Relaxed structures: LaTc on amorphous SiO2

The learned potential PET-MAD made the oxide and the electrode by melting and quenching. DFT then relaxed the atoms toward forces of 0.1 eV/Å.

A periodic stack of oxide and electrode (La24O68Si34Tc23), relaxed in r2SCAN:
149
Lattice="10.5 0 0 0 10.5 0 0 0 26.3306" pbc="T T T"
O 4.697 10.193 0.001
O 8.145 3.279 0.116
O 1.478 5.757 0.171
Si 1.881 7.343 0.272
O 3.469 7.752 0.28
O 6.092 7.995 0.465
O 8.485 9.199 0.525
Si 2.446 2.64 0.721
Si 4.664 8.755 0.753
O 6.248 1.562 0.978
Si 7.485 8.181 1.284
Si 7.606 2.37 1.357
O 1.239 8.156 1.528
O 1.741 1.465 1.573
O 8.324 6.792 1.581
O 2.883 3.819 1.736
O 8.68 1.297 1.961
O 4.556 9.071 2.344
O 7.144 3.436 2.502
O 7.041 8.634 2.781
Si 1.082 8.889 2.986
O 10.081 9.587 2.951
Si 8.494 6.345 3.116
Si 1.638 1.245 3.174
Si 9.358 0.541 3.262
Si 3.129 3.829 3.323
O 2.035 10.177 3.371
O 4.714 3.927 3.605
O 9.512 5.109 3.591
Si 5.59 8.744 3.561
O 0.125 1.475 3.724
Si 6.152 3.213 3.756
O 7.055 5.993 3.805
O 2.553 2.393 3.913
O 2.406 5.143 3.901
O 5.96 1.66 4.049
O 1.573 7.728 4.03
O 9.229 7.348 4.232
O 4.938 7.509 4.363
O 8.274 0.45 4.452
O 5.876 9.79 4.74
Si 2.028 6.399 4.846
Si 6.75 0.62 5.045
Si 9.728 5.975 5.015
O 6.809 3.807 5.132
Si 7.041 5.4 5.321
O 0.674 5.956 5.685
O 8.509 5.593 6.049
O 3.184 6.586 5.959
Si 4.737 7.324 6.029
O 5.837 5.966 6.228
O 6.637 1.018 6.581
La 1.562 1.714 7.181
La 5.071 3.164 7.24
La 4.623 9.721 8.175
La 2.84 6.046 8.712
La 7.942 1.26 8.755
Tc 2.471 2.937 8.854
La 6.637 6.342 8.984
La 10.075 4.126 9.281
Tc 5.247 3.948 9.423
La 9.961 8.392 9.495
Tc 2.33 8.524 10.438
Tc 4.841 8.559 10.432
Tc 7.192 9.441 10.416
La 4.514 1.605 10.825
La 1.096 0.949 10.909
Tc 8.821 1.116 11.096
Tc 2.091 3.993 11.206
Tc 1.312 6.469 11.279
Tc 9.348 5.998 11.497
Tc 7.365 7.535 11.782
La 7.273 3.563 12.023
Tc 10.461 3.693 12.105
La 4.585 5.742 12.254
La 9.852 8.901 13.029
La 2.968 9.097 12.963
La 6.354 10.342 13.046
Tc 3.056 2.864 13.226
Tc 9.307 1.409 13.553
Tc 8.489 5.732 13.742
La 1.198 5.616 14.03
Tc 1.109 1.905 14.088
Tc 7.038 7.645 14.185
Tc 5.408 2.754 14.269
Tc 9.326 3.608 14.792
Tc 7.454 1.976 15.277
Tc 6.777 4.715 15.282
Tc 8.337 9.683 15.41
Tc 3.791 4.386 15.618
La 3.66 1.161 15.72
La 4.512 6.695 15.953
La 10.27 0.557 16.443
La 8.752 6.455 16.651
La 1.745 3.856 16.847
La 6.686 10 17.101
Tc 9.2 3.46 17.312
La 6.059 3.445 17.59
La 9.428 3.291 19.543
O 4.392 4.389 20.134
O 2.957 9.569 20.053
O 3.002 1.924 20.195
O 7.566 0.19 20.277
O 4.617 7.196 20.258
O 9.647 8.912 20.604
O 5.526 2.111 20.66
Si 2.611 0.479 20.85
Si 4.163 8.696 20.758
O 5.3 9.877 20.772
Si 4.108 2.933 20.873
O 1.001 0.426 21.057
Si 6.199 0.696 21.067
Si 4.626 5.753 21.068
Si 8.296 9.594 21.271
Si 0.07 9.771 21.693
O 5.949 5.41 22.01
O 7.22 8.619 22.001
O 3.349 5.771 22.084
O 3.407 0.477 22.298
O 3.69 8.438 22.298
O 3.628 3.246 22.402
O 9.225 10.44 22.361
O 6.768 0.933 22.571
O 0.834 8.879 22.789
Si 3.329 4.629 23.244
Si 3.789 9.721 23.288
Si 6.59 8.54 23.523
Si 6.001 5.561 23.668
O 5.352 9.611 23.789
O 8.128 2.82 23.854
O 5.904 7.148 23.872
Si 7.167 1.522 24.025
O 1.935 4.733 24.043
O 4.626 4.868 24.218
O 7.93 8.657 24.42
Si 1.12 9.141 24.368
O 2.622 9.799 24.428
O 7.3 5.08 24.523
O 5.742 1.752 24.77
Si 8.409 3.968 24.987
O 9.913 4.617 25.007
O 10.336 9.901 25.025
O 8.001 0.605 25.066
O 1.235 7.778 25.185
Si 8.746 9.712 25.334
Si 1.012 4.636 25.387
O 1.353 3.188 26.016
Si 5.123 1.254 26.189
O 3.777 2.12 26.328

A periodic stack of oxide and electrode (La24O68Si34Tc23), relaxed in r2SCAN:
149
Lattice="10.5 0 0 0 10.5 0 0 0 27.0527" pbc="T T T"
O 0.869 6.429 0.149
O 2.388 4.331 0.67
O 5.103 9.381 0.824
Si 6.525 8.639 0.867
O 7.684 9.743 1.056
Si 4.026 0.029 1.153
O 9.821 8.345 1.251
Si 0.211 7.022 1.516
O 2.771 9.727 1.819
O 9.863 0.511 1.861
Si 9.047 9.617 1.92
O 1.461 2.162 1.991
O 4.687 1.156 2.097
Si 2.242 3.595 2.118
O 6.459 7.577 2.128
O 9.846 5.823 2.199
O 1.35 7.547 2.56
Si 0.044 1.718 2.695
O 9.701 3.127 2.772
O 3.892 7.478 2.795
Si 2.607 8.496 2.847
O 3.651 3.383 2.883
O 1.382 4.526 3.149
Si 10.245 4.609 3.215
Si 5.374 7.914 3.27
Si 4.473 2.068 3.415
O 8.618 9.335 3.442
O 5.489 9.513 3.681
O 5.827 2.604 4.102
O 0.29 1.141 4.19
O 2.556 9.136 4.334
O 3.543 1.21 4.455
O 9.812 4.98 4.712
O 7.204 4.833 4.915
O 8.542 7.246 4.947
O 5.517 7.492 4.884
Si 8.606 8.852 4.98
Si 5.696 9.139 5.288
Si 3.08 10.377 5.258
Si 6.484 3.406 5.401
Si 8.518 5.679 5.444
Si 0.201 0.483 5.671
La 3.508 5.696 5.732
O 7.224 9.396 5.732
O 9.908 9.547 5.653
O 7.635 2.449 6.024
O 4.435 9.828 6.068
O 1.776 0.262 6.158
O 5.274 3.822 6.39
O 10.003 1.453 6.737
O 8.63 5.664 7.028
Si 8.537 2.116 7.436
Tc 2.932 6.109 7.85
La 6.425 5.622 8.31
La 3.742 3.349 8.384
La 0.055 5.169 8.503
La 0.545 0.534 9.318
Tc 1.91 7.904 9.479
La 4.01 8.993 9.695
La 7.898 8.959 10.155
La 7.767 2.624 10.299
Tc 5.908 4.164 10.346
Tc 0.788 2.537 10.516
Tc 10.469 7.138 10.783
Tc 6.526 7.16 10.905
La 3.07 5.784 11.184
La 3.444 2.229 11.945
La 9.501 5.302 11.962
Tc 5.234 8.219 12.649
La 1.47 8.77 12.668
La 10.477 1.803 12.895
La 6.202 4.977 13.03
La 6.447 0.776 13.774
La 8.307 8.201 13.813
Tc 3.861 9.987 13.759
Tc 3.972 6.908 14.09
Tc 2.85 1.571 14.632
Tc 8.342 3.156 14.735
La 1.324 5.466 14.743
Tc 3.627 4.037 14.98
Tc 8.664 5.412 15.284
Tc 1.187 10.426 15.381
Tc 9.169 0.545 15.467
Tc 5.895 3.344 15.545
Tc 5.423 8.583 15.479
Tc 5.794 5.884 15.825
Tc 2.859 8.686 15.793
Tc 7.357 9.624 16.487
La 0.287 2.407 16.674
Tc 3.32 6.554 16.669
Tc 7.213 1.865 16.932
Tc 7.63 7.147 16.859
La 4.259 0.738 17.029
La 10.331 8.093 16.989
La 3.722 4.286 17.827
La 7.953 4.303 17.893
La 5.314 7.806 18.537
La 7.705 0.294 19.075
O 10.331 3.522 19.731
O 5.78 9.847 20.314
Si 3.523 2.515 20.474
O 8.072 4.693 20.651
O 5.547 6.05 20.73
O 10.369 0.929 20.803
O 10.131 8.653 20.814
Si 9.678 4.511 20.914
Si 0.406 2.478 20.972
O 1.965 2.542 21.165
O 10.297 5.984 21.212
O 4.12 1.225 21.293
O 4.242 3.791 21.356
Si 7.064 5.79 21.364
O 7.96 7.123 21.522
Si 5.029 10.442 21.593
Si 9.575 7.365 21.672
Si 10.411 10.042 21.675
Si 4.86 5.091 21.997
O 10.086 3.428 22.06
O 3.979 9.34 22.246
O 1.325 9.864 22.423
O 9.072 10.094 22.624
O 6.389 5.033 22.664
O 6.079 0.413 22.792
O 3.812 5.761 23.014
Si 2.673 9.372 23.197
O 9.801 7.743 23.261
O 2.478 7.874 23.803
Si 8.886 8.987 23.834
O 10.223 1.884 24.102
O 7.431 8.314 24.062
Si 3.494 6.708 24.294
Si 6.077 0.755 24.37
O 2.893 10.359 24.446
O 4.92 7.378 24.725
O 7.557 1.331 24.829
O 4.791 1.693 24.78
Si 9.156 1.064 25.094
Si 6.177 8.319 25.1
O 9.333 9.915 25.106
O 5.767 9.88 25.197
Si 3.348 1.123 25.325
O 2.117 2.177 25.298
Si 0.547 2.568 25.39
O 2.783 5.833 25.483
O 0.642 4.17 25.734
O 9.934 1.789 26.388
Si 1.68 5.189 26.509
O 6.719 7.823 26.547
O 3.503 0.718 26.869

A periodic stack of oxide and electrode (La24O68Si34Tc23), relaxed in r2SCAN:
149
Lattice="10.5 0 0 0 10.5 0 0 0 26.8144" pbc="T T T"
O 0.616 1.519 0.294
O 1.122 5.072 0.442
Si 1.366 9.017 0.521
Si 0.082 6.317 0.634
O 3.619 4.107 0.872
Si 3.841 2.486 0.95
O 0.965 7.579 1.102
O 5.741 8.222 1.278
O 5.251 2.021 1.624
Si 1.261 1.121 1.749
O 9.37 6.139 1.695
O 1.599 10.034 1.74
O 2.641 1.931 1.881
O 6.695 10.372 2.55
Si 6.297 8.777 2.692
Si 5.87 1.26 2.944
O 0.247 1.38 2.953
Si 8.733 6.621 3.104
O 7.583 7.795 3.059
O 4.639 0.718 3.827
O 8.226 5.259 3.839
O 5.126 8.688 3.836
O 6.646 2.298 3.926
O 9.969 7.213 3.992
Si 10.066 1.442 4.426
O 9.738 3.043 4.559
O 3.525 5.011 4.557
O 8.855 0.469 4.743
Si 4.495 9.907 4.779
Si 8.844 4.303 5.014
O 2.83 2.383 5.138
O 2.891 10.087 5.133
O 0.696 1.001 5.548
Si 3.663 3.686 5.543
Si 10.417 6.812 5.49
Si 6.606 2.419 5.637
O 1.553 6.639 5.637
Si 2.295 0.982 5.788
Si 3.041 5.988 5.807
O 9.841 5.308 5.854
O 5.162 3.296 5.959
O 7.657 3.734 5.95
O 5.333 9.942 6.143
La 7.721 9.671 6.24
O 4.095 7.011 6.41
O 9.855 7.845 6.575
O 2.958 4.58 6.8
O 2.548 0.914 7.379
La 0.782 9.428 7.943
Si 4.353 7.425 8.149
La 0.821 5.593 8.306
La 8.339 2.01 8.52
La 4.692 0.119 8.559
La 5.377 4.431 8.768
La 8.214 7.188 9.153
Tc 8.321 9.691 9.412
La 1.817 2.204 9.521
Tc 2.636 7.868 9.727
Tc 10.05 4.61 9.921
Tc 10.135 0.425 10.464
Tc 4.958 2.801 10.495
Tc 0.369 7.73 10.45
Tc 7.687 3.909 10.865
Tc 2.383 10.029 10.86
La 5.255 7.883 11.137
La 2.744 5.157 11.354
Tc 9.724 2.558 11.643
La 6.891 1.033 11.742
Tc 3.628 1.308 12.001
Tc 6.009 4.938 12.099
La 9.116 8.993 12.541
Tc 1.076 0.761 12.655
La 9.765 5.501 12.722
La 2.272 8.268 13.045
Tc 1.768 3.085 13.299
Tc 4.199 3.206 13.427
Tc 9.712 1.877 14.116
Tc 4.335 5.624 14.066
La 7.187 3.542 14.272
Tc 0.294 9.935 14.534
Tc 2.013 5.193 14.733
La 5.421 0.232 14.807
Tc 7.833 0.4 14.785
La 6.381 7.03 14.776
Tc 0.053 3.723 15.431
Tc 0.42 6.976 15.448
La 1.859 1.497 15.792
Tc 8.996 5.482 15.909
La 2.448 7.897 16.454
La 8.916 8.868 16.655
La 4.672 4.505 16.857
La 8.36 2.171 17.439
Tc 6.968 5.133 17.592
La 10.345 5.309 18.147
Si 9.01 10.172 19.367
O 6.625 2.135 19.502
O 9.448 3.242 19.698
La 6.993 4.504 19.807
O 10.461 9.573 20.019
O 8.229 0.391 20.685
Si 6.756 1.103 20.707
O 0.227 6.97 20.745
O 5.606 10.421 20.721
O 0.859 4.433 21.018
Si 10.11 3.324 21.137
Si 0.119 8.555 21.236
Si 0.932 5.874 21.752
O 4.092 8.498 21.862
O 0.22 2.075 22.017
O 2.447 6.391 21.996
Si 5.316 9.533 22.043
O 8.988 4.052 22.144
O 1.476 8.82 22.093
O 6.55 1.887 22.174
O 9.32 8.641 22.154
O 6.646 8.666 22.385
Si 2.749 7.91 22.531
Si 8.076 8.792 23.126
O 4.976 0.091 23.247
O 0.103 5.795 23.157
Si 5.689 1.543 23.517
Si 0.626 2.079 23.606
Si 9.566 4.596 23.586
O 2.221 2.096 23.824
O 4.648 2.74 23.853
O 8.151 10.178 23.934
O 2.867 7.825 24.126
O 8.186 7.59 24.169
O 10.412 3.395 24.255
O 0.16 0.816 24.484
O 8.4 5.087 24.585
Si 3.332 2.732 24.807
O 6.535 1.401 24.896
O 2.745 4.18 25.237
Si 7.569 0.249 25.334
Si 8.411 6.539 25.337
O 5.037 8.018 25.535
Si 3.451 7.793 25.619
Si 10.303 0.601 26.046
O 9.864 6.632 26.033
O 8.735 0.917 26.219
O 3.686 1.956 26.211
O 6.993 9.533 26.215
O 3.209 6.412 26.402
O 7.234 6.838 26.411
O 0.143 9.556 26.406
O 2.726 8.954 26.467
Si 6.264 8.144 26.566
Si 2.651 4.938 26.675

A periodic stack of oxide and electrode (La24O68Si34Tc23), relaxed in r2SCAN:
149
Lattice="10.5 0 0 0 10.5 0 0 0 25.3453" pbc="T T T"
Si 1.621 2.07 0.345
O 3.735 8.462 0.588
Si 7.743 3.832 0.66
O 6.379 4.695 0.653
O 0.383 2.749 1.145
Si 4.873 5.081 1.095
O 2.949 2.033 1.238
O 8.984 4.608 1.341
O 8.132 8.382 1.401
O 7.543 2.469 1.511
O 4.798 6.489 1.872
Si 10.345 4.022 1.996
O 1.005 5.142 1.953
Si 3.785 7.728 2.069
O 4.327 4.022 2.166
O 5.275 1.6 2.414
Si 3.926 2.491 2.426
O 2.305 7.288 2.55
Si 9.054 8.414 2.747
O 10.126 7.205 2.79
O 9.944 9.78 2.757
Si 6.748 2.088 2.855
Si 1.022 6.409 2.971
O 4.391 8.687 3.194
O 10.052 3.749 3.583
O 7.545 0.917 3.652
O 0.966 1.211 3.717
O 3.262 2.402 3.883
O 6.643 3.387 3.871
O 8.076 8.469 4.009
Si 0.182 10.345 4.065
O 1.05 5.736 4.465
O 1.164 9.268 4.736
O 5.029 0.012 4.845
Si 2.016 1.897 4.763
Si 4.699 8.922 4.764
Si 0.277 4.354 4.926
O 9.581 0.184 5.24
Si 8.152 0.877 5.157
O 5.909 7.983 5.316
O 1.351 3.222 5.444
Si 7.554 7.842 5.423
Si 6.837 3.264 5.482
O 8.154 6.354 5.482
O 8.249 2.423 5.663
O 3.429 8.681 5.743
O 2.415 0.783 5.868
O 5.56 2.37 6.04
Si 2.072 9.607 6.13
Si 5.508 0.738 6.207
O 9.848 4.614 6.219
O 7.109 0.329 6.277
O 7.049 4.454 6.519
O 8.06 8.588 6.735
Si 8.517 5.502 6.904
O 4.813 0.145 7.502
La 10.018 8.675 8.059
La 8.335 2.264 8.548
La 1.119 4.565 8.722
La 5.712 4.931 8.71
La 6.546 9.134 8.665
La 2.879 8.138 8.899
Tc 8.814 6.233 9.216
La 3.807 1.341 9.34
Tc 6.755 1.964 10.28
Tc 0.447 6.611 10.453
Tc 3.568 6.149 10.626
Tc 8.836 10.304 10.657
Tc 6.03 7.028 10.896
Tc 2.747 3.416 11.027
Tc 0.53 9.285 11.043
Tc 5.274 3.829 11.12
Tc 8.452 7.915 11.097
Tc 4.313 8.875 11.274
Tc 6.424 10.128 11.301
La 10.471 2.013 11.367
Tc 2.394 0.022 11.714
La 8.36 4.768 11.665
Tc 1.325 5.007 12.114
Tc 2.142 7.622 12.194
La 4.535 1.518 12.821
Tc 10.025 7.269 12.892
La 4.566 5.442 13.222
La 7.111 8.348 13.714
La 7.576 1.336 14.073
La 0.393 10.107 14.099
Tc 9.487 2.83 14.3
La 2.149 3.283 14.429
La 3.81 8.925 14.417
Tc 0.007 5.029 14.545
Tc 1.742 6.771 14.537
Tc 9.788 7.587 15.371
Si 4.995 3.115 15.485
La 7.699 4.95 15.705
Tc 5.8 9.762 16.275
Tc 1.705 8.297 16.476
La 4.616 6.21 16.89
La 3.029 1.076 17.01
La 10.004 2.468 16.962
La 8.48 8.793 17.082
La 6.232 1.116 17.679
La 0.576 5.923 17.664
Tc 3.806 8.898 17.828
O 6.21 4.708 17.967
O 8.808 4.687 18.155
O 1.851 2.371 18.746
Si 7.421 4.41 18.952
O 7.563 2.76 19.465
La 2.508 8.827 19.718
O 10.114 2.791 20.046
O 0.953 6.886 19.962
Si 1.154 2.194 20.147
O 7.074 5.164 20.376
O 0.984 0.582 20.502
Si 8.662 2.269 20.571
O 8.9 6.88 20.685
O 8.852 0.658 20.813
Si 10.404 7.311 21.07
O 10.331 8.94 21.17
Si 10.238 0.009 21.393
O 1.78 2.805 21.513
Si 7.672 6.178 21.457
O 8.26 2.883 21.992
O 6.652 7.332 22.004
O 0.269 6.779 22.548
O 8.185 5.384 22.772
O 10.493 0.409 22.945
Si 1.471 3.553 22.907
O 2.482 4.816 22.874
O 10.404 3.946 23.045
Si 8.789 3.919 23.105
Si 6.377 8.088 23.404
O 5.055 9.105 23.437
O 3.354 7.162 23.582
O 7.663 8.822 23.997
Si 2.804 5.743 24.141
Si 0.454 7.246 24.077
O 1.069 8.757 24.057
O 1.877 2.777 24.26
Si 0.371 10.189 24.364
O 8.191 3.432 24.51
Si 4.345 8.051 24.497
O 5.739 7.151 24.596
O 1.396 6.173 24.83
O 9.559 7.295 24.876
O 3.844 5.083 25.174
Si 8.666 8.597 25.244
O 9.533 9.949 25.213
O 1.335 0.539 25.297

A periodic stack of oxide and electrode (La24O68Si34Tc23), relaxed in r2SCAN:
149
Lattice="10.5 0 0 0 10.5 0 0 0 26.5453" pbc="T T T"
O 1.533 1.286 0.367
Si 1.016 5.577 0.434
O 7.712 9.327 0.503
Si 0.612 2.632 0.577
O 4.733 7.864 0.685
O 1.232 4.064 0.994
O 0.995 9.258 0.991
Si 5.623 4.69 1.32
O 6.878 5.771 1.518
O 0.667 6.666 1.599
O 10.009 2.295 1.724
O 4.248 5.476 1.673
Si 4.242 7.089 2.015
Si 1.252 8.1 2.098
Si 7.678 9.479 2.108
O 2.809 7.752 2.445
O 6.217 10.169 2.438
O 6.219 3.754 2.562
O 9.072 10.223 2.552
O 8.935 4.44 2.705
Si 7.407 4.884 2.801
O 7.678 8.127 3.031
Si 9.725 3.095 3.099
O 5.208 7.275 3.292
O 0.545 8.705 3.467
Si 10.232 10.133 3.703
O 0.893 0.812 3.79
O 0.632 3.413 3.843
Si 5.53 0.018 3.863
O 4.279 1.05 3.916
Si 6.675 7.291 4.001
O 7.206 5.746 4.149
O 8.827 2.253 4.156
O 6.766 0.686 4.668
Si 1.155 2.162 4.753
O 4.981 9.347 4.854
O 9.448 10.334 5.132
O 2.656 2.54 5.208
Si 3.724 1.318 5.456
Si 9.163 1.416 5.534
O 6.698 7.72 5.564
O 0.113 2.003 6.016
La 2.332 8.229 6.107
O 2.877 0.199 6.201
Si 6.545 0.907 6.252
O 5.103 1.729 6.372
Si 5.445 8.645 6.368
O 7.972 1.625 6.633
O 6.427 9.974 6.989
La 5.914 5.708 7.256
Tc 3.904 7.639 7.792
La 9.336 6.975 8.214
La 2.951 0.031 8.767
La 2.195 4.788 8.834
Tc 1.04 7.391 9.088
La 5.322 2.53 9.51
La 6.326 9.073 9.525
Tc 7.103 5.974 10.065
Tc 4.748 6.188 10.11
La 10.202 9.704 10.424
La 9.325 3.28 10.476
Tc 2.97 8.143 10.512
Tc 2.568 1.796 10.848
Tc 10.009 6.138 11.066
Tc 2.026 6.101 11.417
Tc 7.064 1.269 11.516
Tc 6.595 3.876 11.452
Tc 4.107 4.425 11.577
Tc 8.191 7.629 11.601
Tc 4.986 0.032 11.684
Tc 2.537 10.075 11.932
Tc 1.729 3.644 12.01
Tc 7.93 9.807 12.687
La 5.014 7.698 12.753
Tc 10.445 4.754 13.157
La 4.562 2.273 13.413
La 7.681 5.445 13.466
La 0.428 7.93 13.548
La 0.878 0.971 13.569
La 8.206 2.192 14.234
Tc 6.061 10.334 14.368
La 2.883 5.15 14.721
Tc 0.622 3.385 15.095
Tc 8.9 10.285 15.222
La 3.798 10.019 15.308
La 7.525 8.196 15.69
Tc 0.509 9.202 15.997
Tc 2.399 7.449 16.198
La 10.19 5.192 16.474
La 0.412 1.431 17.321
La 6.81 1.004 17.428
La 3.901 7.191 17.892
Tc 8.879 10.178 18.286
La 0.186 8.171 18.434
O 9.362 3.938 19.232
O 1.428 2.765 19.654
O 1.117 5.482 19.677
Si 0.4 4.012 19.904
La 7.288 8.711 20.19
Si 9.666 0.12 20.507
O 2.327 7.829 20.548
O 2.436 0.322 20.615
Si 8.709 4.2 20.792
O 8.481 5.789 20.949
O 0.303 9.342 20.945
Si 1.625 1.722 20.966
Si 1.687 6.345 20.994
Si 1.888 9.357 21.202
O 0.122 1.292 21.31
O 7.413 3.417 21.355
O 10.227 3.951 21.42
O 2.84 5.33 21.549
O 8.425 0.071 21.722
O 0.385 6.683 21.864
O 2.382 2.677 22.058
Si 9.255 6.671 22.133
O 8.487 8.032 22.063
O 4.818 3.531 22.154
Si 3.269 3.996 22.421
Si 6.33 3.042 22.552
O 2.448 9.368 22.713
O 6.535 1.45 22.854
Si 7.937 0.618 23.146
O 9.118 5.845 23.524
O 9.043 1.648 23.755
O 6.647 3.822 23.923
O 2.971 4.535 23.943
O 2.154 7.188 24.068
Si 2.429 8.8 24.215
O 7.754 10.045 24.364
Si 2.979 5.944 24.752
O 4.513 6.416 24.948
O 3.846 8.96 24.985
O 1.367 9.702 25.041
Si 9.054 6.127 25.102
O 6.344 8.134 25.17
Si 9.217 1.797 25.349
O 8.868 7.723 25.358
Si 7.039 3.823 25.482
Si 7.729 8.867 25.487
Si 4.859 7.857 25.616
O 10.379 2.866 25.692
O 7.927 5.146 25.711
O 10.424 5.701 25.824
O 7.814 2.441 25.904
O 9.774 0.396 26.041
O 2.424 5.892 26.264
O 5.707 3.959 26.432
Si 0.807 10.399 26.391

A periodic stack of oxide and electrode (La24O68Si34Tc23), relaxed in r2SCAN:
149
Lattice="10.5 0 0 0 10.5 0 0 0 25.2083" pbc="T T T"
Si 6.302 5.19 0.202
Si 3.567 6.153 0.271
Si 3.724 0.395 0.512
O 8.785 2.837 0.639
O 5.006 9.872 0.621
O 2.734 4.817 0.724
O 5.065 5.987 0.822
Si 0.053 7.32 0.767
O 0.39 5.743 0.872
O 8.934 7.386 0.886
O 3.013 7.501 0.922
O 2.41 10.063 0.95
O 7.568 10.228 1.048
O 7.457 5.11 1.343
O 0.689 3.086 1.388
O 3.768 1.712 1.462
Si 1.319 4.587 1.489
Si 2.363 8.689 1.781
O 0.805 8.208 1.923
Si 9.72 2.541 1.954
Si 8.164 6.424 1.95
O 9.564 0.921 2.244
Si 8.08 0.269 2.499
O 6.999 7.273 2.668
Si 4.033 2.12 2.994
O 9.301 6.083 3.036
O 1.424 4.813 3.109
O 3.221 9.027 3.145
O 7.242 1.473 3.163
O 5.267 3.176 3.274
O 9.379 3.306 3.33
O 3.363 6.575 3.608
O 7.905 9.561 3.583
O 2.738 2.676 3.772
O 4.754 0.918 3.853
Si 7.175 8.172 3.991
Si 6.045 1.955 4.126
Si 3.99 8.013 4.163
Si 1.795 3.832 4.351
O 5.575 8.274 4.473
Si 9.553 6.397 4.593
Si 2.198 6.523 4.814
O 0.617 6.942 4.776
Si 9.434 3.265 5.048
O 8.309 7.453 4.986
O 0.645 3.082 5.169
O 2.4 4.991 5.399
O 9.417 5.017 5.404
O 3.061 7.776 5.573
O 6.203 2.262 5.677
La 4.697 4.352 6.777
Tc 8.192 2.324 6.899
La 1.407 1.837 7.628
La 8.889 9.842 7.747
La 5.716 1.105 7.917
La 8.419 4.481 7.862
La 3.423 8.678 8.127
Tc 4.855 5.158 9.088
Tc 9.039 1.7 9.196
Tc 3.268 3.101 9.399
La 6.495 7.079 9.563
La 1.478 5.55 9.951
Tc 3.632 0.76 10.222
Tc 0.728 2.196 10.176
Tc 5.608 9.782 10.496
Tc 7.889 0.136 10.581
La 0.802 9.51 10.556
Tc 3.672 8.063 10.655
La 5.969 2.588 11.197
La 9.301 4.206 11.821
Tc 9.745 1.092 11.997
La 4.218 5.791 11.99
La 2.394 2.76 12.494
Tc 3.348 10.346 12.478
La 8.428 7.954 12.595
Tc 5.225 8.93 12.876
Tc 0.894 5.144 13.625
Tc 0.337 10.24 13.583
La 7.392 0.613 13.838
La 2.039 7.846 13.83
Tc 7.273 5.345 13.933
Tc 5.082 3.834 13.986
Tc 5.477 6.968 14.339
Tc 4.84 1.491 14.403
Tc 2.24 0.716 14.699
Tc 2.992 5.09 14.858
Tc 9.456 5.874 14.87
La 10.33 2.743 14.982
Tc 9.592 8.702 15.214
La 4.398 9.779 15.99
La 7.524 7.993 16.345
La 6.687 4.546 16.442
Tc 4.224 6.705 16.429
La 3.332 2.913 16.572
La 0.63 6.03 16.81
La 0.686 9.954 16.808
La 4.247 6.865 18.802
O 6.96 0.023 19.156
O 9.123 1.532 19.422
O 6.448 6.308 19.535
O 1.454 1.769 19.578
Si 6.061 9.265 19.921
O 4.137 2.342 20
Si 7.645 1.169 20.069
O 6.746 2.533 20.116
O 1.177 5.638 20.132
Si 10.445 1.893 20.268
Si 2.706 1.961 20.655
O 10.267 3.429 20.814
Si 5.386 2.961 20.888
O 5.209 4.56 20.926
Si 6.245 5.853 21.035
O 7.31 8.681 21.041
Si 1.033 4.338 21.22
O 5.467 10.146 21.313
O 2.937 7.029 21.38
O 0.064 0.847 21.466
O 2.268 3.322 21.462
Si 1.373 6.65 21.46
O 2.919 0.666 21.572
O 7.81 0.672 21.627
O 7.573 5.319 21.811
O 0.55 7.974 21.831
O 5.389 6.943 21.981
Si 6.899 9.87 22.084
O 5.309 2.459 22.442
O 1.004 5.396 22.471
Si 3.968 7.365 22.618
Si 10.47 0.498 23.026
O 8.972 7.106 23.048
O 3.615 8.912 23
Si 2.934 10.396 22.991
Si 8.232 5.709 23.233
Si 10.119 8.19 23.177
O 9.506 9.695 23.225
O 7.685 2.708 23.403
O 1.383 10.351 23.449
O 6.766 9.649 23.701
O 10.113 1.874 23.809
Si 6.141 2.602 23.822
O 9.251 4.567 23.834
O 3.611 6.397 23.87
O 3.6 0.805 24.156
O 7.001 6.022 24.227
Si 9.017 3.001 24.251
O 0.479 7.88 24.517
O 6.085 1.383 24.848
O 5.707 3.848 24.75
Si 6.411 10.337 25.134
